Relaxed surfaces of WO3 (R3)

Miller indices refer to the conventional cell with roughly a = 7.2 Å, c = 17.7 Å. A slab's termination, or an adsorbate's site, needn't be the most stable one. Unless it was free, the lattice is the bulk crystal's, which may come from another functional.

A (11-20) slab (24 O and 8 W atoms), relaxed in r2SCAN+U with the first 16 atoms held:
32
Lattice="7.264 0 0 -0.011 10.2767 0 0 0 24.3623" pbc="T T F"
O 3.171 1.257 10.324
O 4.09 9.035 10.326
O 6.748 9.03 10.349
O 0.516 1.274 10.351
W 5.397 7.942 10.914
W 2.004 2.474 10.963
O 0.508 3.834 11.273
O 3.166 3.83 11.338
O 6.76 6.45 11.281
O 4.111 6.456 11.323
W 0.093 5.173 12.406
O 5.459 4.552 12.608
W 3.771 5.241 12.639
O 1.82 5.731 12.595
O 1.83 1.966 12.683
O 5.439 8.316 12.677
O 5.623 6.769 6.133
O 4.01 8.903 7.424
W 5.524 7.822 7.463
O 6.946 8.933 7.544
O 0.377 1.328 7.663
O 3.212 1.315 7.684
W 3.533 10.265 8.694
W 0.007 0.182 8.867
O 5.424 0.463 8.89
O 5.468 6.903 8.986
O 1.802 9.677 8.956
O 3.938 6.213 14.032
O 3.217 3.751 14.212
O 0.332 4.147 14.152
W 1.682 2.924 14.314
O 1.595 1.997 15.729
